Relaxed structures from a DFT study of an O vacancy near the interface of Al2O3 on Al0.25Ga0.75N(0001)

They can include metastable forms and reference structures, such as a clean host or a free molecule. Learned potentials proposed many of the starting structures, and made any amorphous part.

A periodic cell (Al142Ga112H8N150O157, charge +2), relaxed in HSE06:
569
Lattice="11.037 11.47 0 -11.92 11.47 0 -0.3357 -0.4538 23.5157" pbc="T T T"
N 3.053 12.348 0.013
N -6.343 14.645 0.032
N 5.141 14.644 0.035
N 2.539 3.975 0.096
N -0.518 4.778 0.143
N -3.624 5.484 0.061
N 0.801 10.085 0.059
N -8.428 12.359 0.075
N 2.093 15.461 0.12
N -0.959 16.259 0.144
N -4.063 16.963 0.089
N 0.369 21.526 0.127
N 0.362 1.666 0.222
N 4.712 6.287 0.201
N -4.548 8.59 0.184
N 6.923 8.594 0.187
N -7.518 9.34 0.247
N 3.95 9.324 0.25
N -0.079 13.148 0.209
N -3.176 13.866 0.178
N 8.288 13.859 0.156
N 4.277 17.757 0.202
N 1.74 7.071 0.274
N -1.429 7.831 0.31
N -2.36 10.914 0.321
N 9.122 10.919 0.335
N -5.378 11.637 0.325
N 6.098 11.629 0.32
N 1.3 18.542 0.301
N -1.876 19.303 0.354
Al 4.733 12.923 0.727
Ga 1.748 13.641 0.729
Ga -4.547 15.187 0.707
Ga 6.908 15.183 0.691
Ga -1.004 2.989 0.775
Ga 1.236 5.25 0.81
Ga -1.906 5.998 0.816
Ga -4.932 6.759 0.777
Al 3.489 7.574 0.847
Ga 0.359 8.348 0.849
Ga -8.905 10.599 0.806
Ga 2.567 10.62 0.758
Ga -0.519 11.335 0.808
Al -6.728 12.926 0.761
Ga -9.752 13.654 0.767
Ga -1.426 14.47 0.78
Ga -7.6 15.94 0.771
Ga 3.883 15.929 0.766
Ga 0.795 16.713 0.826
Ga -2.339 17.461 0.841
Ga -5.377 18.234 0.786
Ga -0.963 22.793 0.838
Ga -2.8 9.086 0.894
Ga 8.666 9.09 0.912
Al -5.798 9.833 0.867
Al 5.664 9.834 0.866
Al -3.623 12.182 0.892
Al 7.841 12.181 0.89
Al 3.056 19.041 0.85
Ga -0.086 19.789 0.904
N -0.964 2.963 2.718
N 4.314 4.486 2.722
N -4.955 6.796 2.73
N 6.521 6.796 2.738
N 3.398 7.557 2.731
N -5.817 9.89 2.75
N 5.658 9.887 2.749
N -8.924 10.665 2.746
N 2.55 10.665 2.717
N -0.531 11.369 2.749
N -6.747 12.866 2.685
N 4.728 12.861 2.67
N -9.768 13.638 2.72
N 1.712 13.636 2.702
N -1.402 14.438 2.724
N -4.525 15.193 2.693
N 6.955 15.192 2.685
N 3.873 15.958 2.724
N 2.959 19.032 2.736
N 1.245 5.296 2.756
N -1.866 6.01 2.763
N 0.393 8.303 2.787
N -2.751 9.087 2.809
N 8.722 9.086 2.825
N 10.949 11.364 2.771
N -3.677 12.15 2.766
N 7.799 12.148 2.765
N 0.801 16.768 2.773
N -2.308 17.478 2.786
N -0.05 19.766 2.829
Ga 3.865 9.365 3.347
Al -5.412 11.649 3.348
Al 6.056 11.65 3.339
Al 3 12.397 3.336
Ga -6.281 14.666 3.334
Ga 5.194 14.66 3.318
Ga 0.36 1.692 3.373
Ga 2.551 3.977 3.359
Ga -0.529 4.744 3.38
Ga -3.649 5.5 3.355
Ga 4.751 6.284 3.354
Al 1.682 7.044 3.373
Ga -1.409 7.805 3.381
Ga -4.522 8.575 3.403
Ga 6.948 8.577 3.413
Ga -7.602 9.359 3.363
Ga 0.808 10.114 3.394
Ga -2.312 10.885 3.394
Ga 9.158 10.884 3.405
Al -8.475 12.399 3.355
Ga -0.073 13.163 3.362
Ga -3.183 13.942 3.363
Ga 8.287 13.941 3.359
Ga 2.111 15.439 3.352
Ga -0.967 16.214 3.4
Ga -4.092 16.972 3.37
Ga 4.313 17.75 3.351
Al 1.247 18.507 3.393
Ga -1.858 19.271 3.405
Ga 0.367 21.578 3.419
N -5.4 11.649 5.245
N 6.076 11.647 5.238
N 0.312 1.719 5.323
N -2.7 2.474 5.314
N 2.545 3.977 5.304
N -0.552 4.706 5.337
N -3.67 5.543 5.305
N -6.686 6.313 5.308
N 4.793 6.313 5.309
N 1.664 7.036 5.27
N -1.444 7.839 5.327
N -7.638 9.384 5.308
N 3.837 9.386 5.296
N 0.824 10.128 5.338
N -2.307 10.84 5.344
N -8.515 12.367 5.265
N 2.961 12.366 5.252
N -0.13 13.192 5.317
N -3.14 13.948 5.319
N -6.277 14.686 5.285
N 5.199 14.683 5.275
N 2.101 15.444 5.302
N -4.113 17.013 5.32
N 1.226 18.502 5.289
N -4.491 8.562 5.353
N 6.985 8.56 5.361
N -10.653 10.123 5.357
N 9.17 10.835 5.353
N -0.994 16.177 5.355
N -1.888 19.306 5.351
Ga 2.096 2.193 5.949
Al -0.979 2.958 5.942
Ga -4.07 3.734 5.909
Ga 4.32 4.51 5.896
Ga 1.221 5.257 5.945
Ga -1.877 6.028 5.91
Al -4.951 6.806 5.903
Al 6.526 6.805 5.916
Ga -8.048 7.579 5.923
Ga 3.428 7.582 5.913
Ga 0.346 8.33 5.929
Al -2.745 9.087 5.925
Al 8.73 9.083 5.94
Ga -5.845 9.868 5.916
Ga 5.628 9.868 5.912
Al -8.927 10.629 5.93
Al 2.549 10.632 5.92
Ga 7.838 12.147 5.922
Ga -3.634 12.151 5.925
Ga -6.742 12.901 5.906
Ga 4.731 12.898 5.896
Ga 1.654 13.66 5.947
Ga -4.506 15.204 5.926
Ga 3.876 15.975 5.89
Ga -2.319 17.493 5.933
Ga -0.094 19.792 5.948
Ga -0.092 -0.086 5.967
Ga -0.531 11.39 5.959
Al -1.417 14.427 5.952
Ga 0.782 16.72 5.959
N 4.269 4.501 7.835
N -1.866 6.019 7.849
N -4.95 6.81 7.79
N 6.526 6.808 7.805
N -2.729 9.105 7.82
N 8.748 9.097 7.835
N -8.912 10.608 7.829
N 2.564 10.611 7.821
N 4.715 12.918 7.847
N 3.823 15.968 7.831
N -0.059 -0.054 7.922
N 2.058 2.232 7.926
N -0.986 2.907 7.852
N -4.049 3.704 7.86
N 1.248 5.234 7.92
N -8.049 7.624 7.877
N 3.433 7.625 7.866
N 0.345 8.325 7.876
N -5.896 9.881 7.864
N 5.581 9.877 7.859
N -0.501 11.426 7.916
N -3.638 12.182 7.883
N 7.838 12.173 7.878
N -6.759 12.922 7.855
N 1.614 13.7 7.925
N -1.426 14.378 7.863
N -4.488 15.175 7.878
N 0.805 16.697 7.935
N -2.307 17.484 7.874
N -0.095 19.786 7.897
Al -2.742 2.45 8.438
Ga -6.722 6.299 8.41
Ga 4.753 6.301 8.422
Ga -4.518 8.62 8.425
Ga 6.953 8.621 8.439
Ga -6.297 14.713 8.446
Ga 5.179 14.707 8.431
Al 0.325 1.689 8.526
Al 2.57 3.979 8.469
Ga -0.578 4.726 8.479
Ga -3.641 5.527 8.451
Ga 1.676 7.067 8.491
Ga -1.424 7.8 8.489
Al -7.623 9.38 8.47
Al 3.853 9.383 8.464
Ga -10.668 10.095 8.537
Ga 0.806 10.104 8.527
Ga -2.286 10.894 8.49
Ga 9.19 10.886 8.493
Ga -5.418 11.667 8.498
Ga 6.053 11.663 8.494
Ga -8.52 12.391 8.498
Ga 2.952 12.394 8.505
Al -0.115 13.165 8.541
Al -3.176 13.925 8.464
Al 2.127 15.442 8.48
Ga -1.018 16.189 8.509
Ga -4.085 16.997 8.473
Ga 1.235 18.521 8.513
Ga -1.865 19.264 8.51
N -2.723 2.471 10.319
N -6.713 6.281 10.332
N 4.758 6.28 10.348
N -3.154 13.951 10.349
N 2.64 3.997 10.383
N -0.614 4.708 10.448
N -3.671 5.542 10.399
N -1.422 7.771 10.436
N -4.541 8.7 10.359
N 6.929 8.703 10.377
N -7.629 9.419 10.373
N 3.847 9.421 10.363
N -2.268 10.898 10.435
N 9.213 10.883 10.441
N 5.153 14.744 10.369
N -6.329 14.752 10.386
N 2.203 15.454 10.394
N -4.12 17.014 10.424
N 0.296 1.684 10.479
N 1.685 7.05 10.465
N -10.623 10.047 10.509
N 0.843 10.062 10.492
N -5.461 11.682 10.462
N 6.013 11.677 10.455
N -8.548 12.364 10.469
N 2.925 12.367 10.477
N -0.143 13.164 10.496
N -1.055 16.173 10.483
N 1.247 18.497 10.492
N -1.86 19.233 10.461
Ga 1.218 5.228 10.845
Ga -4.085 3.725 10.893
Ga -4.976 6.87 10.941
Ga -4.525 15.194 10.925
Ga 0.782 16.667 10.896
Ga 2.088 2.231 11.004
Al -1.044 2.939 10.978
Al 4.367 4.567 11.001
Ga 6.494 6.874 10.96
Ga -7.986 7.597 10.964
Ga 3.485 7.609 10.965
Ga -2.734 9.121 10.974
Ga 8.739 9.109 10.989
Al -5.88 9.909 10.967
Al 5.584 9.915 10.988
Ga 7.831 12.159 11.036
Ga -6.795 12.989 11.02
Ga 4.68 12.986 11.018
Al -1.472 14.407 11.046
Al 3.934 16.034 10.978
Ga -1.949 6.026 11.149
Ga 0.33 8.28 11.123
Al -8.923 10.613 11.112
Al 2.546 10.609 11.105
Ga -3.64 12.165 11.054
Ga 1.642 13.701 11.06
Ga -0.102 19.726 11.146
Ga -11.984 11.284 11.165
Ga -0.507 11.302 11.173
Ga -2.391 17.483 11.172
H -3.604 12.198 12.595
H 7.875 12.182 12.572
O 1.098 5.055 12.686
O -4.883 7.349 12.709
O 6.577 7.354 12.73
O -6.124 9.899 12.712
O 5.316 9.919 12.731
O 6.888 14.871 12.733
O 4.277 16.227 12.749
O 0.681 16.44 12.728
O -1.088 3.006 12.807
O -7.609 7.479 12.77
O 3.853 7.495 12.775
O -2.425 9.003 12.8
O -7.187 13.488 12.846
O 4.311 13.486 12.846
O -4.608 14.846 12.762
O -7.239 16.215 12.792
O -2.866 20.427 12.817
O 1.896 2.436 12.932
O -8.873 10.846 12.93
O 2.577 10.794 12.903
O -1.527 14.435 12.88
O -2.489 6.152 12.984
O 0.229 7.938 13.023
O -0.258 10.761 12.987
O 1.445 13.884 12.993
O -2.939 17.586 13.013
O -0.677 22.166 12.981
O -0.208 19.345 13.07
Al 0.537 3.55 13.457
Al -3.332 7.694 13.531
Al -3.783 19.119 13.55
Al -6.25 14.847 13.641
Al 5.248 14.864 13.616
Al -2.731 2.897 13.719
Al -6.155 8.274 13.674
Al 5.303 8.31 13.692
Al 0.074 14.991 13.662
Al 3.971 6.065 13.801
Al 0.831 6.443 13.761
Al -7.281 10.701 13.799
Al 4.145 10.75 13.839
Al -3.184 14.318 13.753
Al 3.542 17.506 13.789
Al 0.378 17.822 13.79
Al -0.926 9.238 13.924
Al -1.36 20.646 13.911
Al -8.599 13.607 13.968
Al 2.899 13.618 13.981
Al -10.352 11.171 14.18
Al 1.128 11.163 14.184
O -3.272 12.755 14.637
O 8.217 12.77 14.554
O -0.833 16.85 14.625
O 1.961 17.616 14.643
O -0.399 5.623 14.662
O 2.389 6.176 14.657
O -4.543 8.574 14.739
Al -2.177 5.769 14.762
O 6.957 8.561 14.765
O -7.236 9.291 14.838
O -6.482 11.888 14.831
O 5.111 11.872 14.824
Al -2.61 17.174 14.794
O 0.327 0.889 14.9
O -6.381 6.77 14.908
O 5.085 6.792 14.918
O 4.24 9.32 14.875
O -7.795 14.911 14.915
O 3.731 14.976 14.853
O -2.403 3.991 15.029
O -1.981 7.673 14.981
O 2.674 12.14 14.99
O -2.354 19.07 14.995
O 0.726 9.662 15.125
O -2.029 10.229 15.107
O 9.479 10.169 15.098
O -8.965 12.244 15.081
O -0.007 12.287 15.062
O -5.253 14.372 15.095
O 6.283 14.405 15.069
O -2.926 15.431 15.055
O 0.759 3.534 15.188
Al -1.767 11.943 15.247
Al 9.632 11.883 15.173
O 0.326 21.194 15.178
Al -4.941 12.551 15.432
Al 6.601 12.582 15.415
O 0.389 14.829 15.403
O -3.96 5.855 15.535
O -4.421 17.319 15.579
Al 8.004 9.535 15.836
Al -3.498 9.56 15.816
Al -4.976 7.246 15.993
Al 6.487 7.241 16.008
Al 0.259 2.175 16.12
Al -3.956 4.151 16.177
Al -4.445 15.597 16.189
Al -0.15 4.885 16.297
Al -0.566 16.214 16.334
Al 2.358 6.357 16.43
O -4.284 11.013 16.387
O 7.335 11.046 16.391
Al -7.506 12.231 16.384
Al 4.085 12.215 16.359
Al 1.924 17.778 16.413
Al -7.451 8.997 16.515
Al 4.027 9.03 16.563
Al 0.099 13.402 16.561
Al 3.936 15.307 16.596
O -1.221 1.351 16.66
O -8.953 8.066 16.706
O 2.509 8.108 16.726
Al -7.624 15.26 16.652
O -1.75 5.74 16.829
Al 0.97 9.114 16.772
O -1.62 12.757 16.778
Al 0.569 20.53 16.775
Al -1.885 7.52 16.898
O -2.18 17.172 16.852
O 0.311 17.601 16.885
Al -2.283 18.948 16.895
O 0.77 6.156 16.983
O -3.538 8.206 16.983
O -5.86 12.797 17.045
O 5.741 12.816 17.03
O -3.927 19.674 17.007
O 3.388 13.715 17.142
O -6.182 7.937 17.215
O 5.305 7.939 17.233
O 5.516 15.864 17.242
O 3.25 5.1 17.314
O -0.695 8.785 17.303
O -7.59 10.623 17.279
O 3.98 10.66 17.311
O -8.23 13.697 17.322
O -6.027 15.825 17.26
O 2.842 16.556 17.293
O -1.093 20.231 17.297
O -0.056 3.388 17.443
O -2.93 3.708 17.647
O -0.66 14.881 17.556
O -3.451 15.17 17.672
Al -1.86 2.37 17.942
Al -4.806 11.76 17.92
Al 6.753 11.768 17.919
Al -2.33 13.848 17.948
O 1.06 12.79 18.002
O -9.874 9.685 18.419
O 1.56 9.8 18.357
Al -2.404 5.279 18.549
O -3.464 12.561 18.63
O 8.104 12.562 18.648
Al -2.837 16.7 18.555
Al 2.814 13.685 18.814
O -1.779 7.14 18.88
Al -6.397 7.562 18.936
O -2.173 18.638 18.891
Al 5.073 7.583 18.961
Al -1.221 9.199 18.992
Al -1.634 20.597 18.976
O -5.642 10.706 19.079
O 5.945 10.709 19.077
Al 1.069 11.374 19.102
Al -8.425 13.754 19.122
Al -5.978 16.034 19.061
Al 5.451 16.002 19.065
O -1.003 22.42 19.078
O 2.141 3.504 19.224
Al 2.924 5.227 19.23
O -2.821 10.028 19.219
Al -7.467 10.516 19.156
Al 4.107 10.571 19.221
O -0.647 10.914 19.192
O 1.654 15.038 19.222
Al 2.5 16.645 19.25
Al 0.298 3.426 19.308
O 4.668 5.902 19.308
O -7.734 8.682 19.301
O 3.747 8.732 19.263
O 8.755 10.032 19.271
O -8.793 11.968 19.286
Al -0.182 14.825 19.339
O 4.213 17.377 19.302
O -0.781 2.02 19.367
O -0.803 4.854 19.368
O 1.704 6.554 19.401
Al -10.355 11.071 19.385
O 1.229 17.973 19.381
Al 1.947 8.371 19.527
O 2.959 11.983 19.47
O -1.398 13.532 19.478
O 4.336 14.66 19.531
O -1.289 16.317 19.49
O -3.938 5.103 19.568
Al 9.455 11.844 19.564
Al -2.097 11.852 19.554
O -6.969 14.637 19.637
O -4.364 16.608 19.59
Al 1.526 19.727 19.582
Al -0.183 6.576 19.66
Al -4.403 9.623 19.723
Al 7.146 9.606 19.724
Al -0.634 18.016 19.714
O -4.985 8.02 19.803
O 6.506 8.025 19.811
O 0.122 8.414 19.946
O -0.305 19.893 20.004
O 1.143 11.117 21.015
O 3.084 4.98 21.15
O -7.604 10.561 21.122
O 0.536 3.559 21.188
O 3.998 10.526 21.186
O -10.361 11.024 21.17
O 6.287 13.476 21.211
O 0.098 14.995 21.22
O 2.615 16.489 21.174
O 2.048 8.592 21.344
O -2.616 11.987 21.293
O 8.909 12.009 21.285
O -5.16 13.424 21.277
O -8.552 13.593 21.29
O -0.693 6.243 21.419
O -9.42 8.513 21.389
O 2.965 13.661 21.429
Al 4.785 14.314 21.424
O 5.358 16.142 21.411
O -2.518 3.75 21.459
Al -3.883 5.034 21.513
O -4.269 9.685 21.494
O 7.259 9.681 21.494
Al 2.742 11.836 21.546
Al -6.584 14.341 21.525
O -2.974 15.236 21.498
O -6.09 16.162 21.466
O -1.11 17.744 21.477
O -3.469 6.833 21.599
O -6.649 7.556 21.603
O 4.823 7.552 21.587
O -1.466 9.179 21.604
Al 0.473 9.517 21.629
Al -4.303 16.525 21.551
O -3.903 18.318 21.62
Al 2.229 3.535 21.734
Al -8.784 11.812 21.71
O -1.882 20.645 21.666
Al 0.025 20.858 21.74
Al -0.886 4.453 21.778
Al -4.85 7.988 21.755
Al 6.625 8.002 21.762
Al -3.541 13.496 21.802
Al 7.894 13.502 21.786
Al 1.798 15.011 21.752
Al -1.32 15.923 21.757
Al 4.478 5.806 21.852
Al -7.798 8.915 21.896
Al 3.671 8.921 21.901
Al 4.033 17.273 21.853
Al -1.854 7.44 21.998
Al -2.737 10.382 22.017
Al 8.767 10.397 22.034
Al -2.299 18.91 22.049
H 0.009 1.187 22.72
H -0.426 12.677 22.705
H 1.376 6.647 22.77
H -5.662 11.179 22.818
H 5.79 11.153 22.812
H 0.926 18.107 22.799
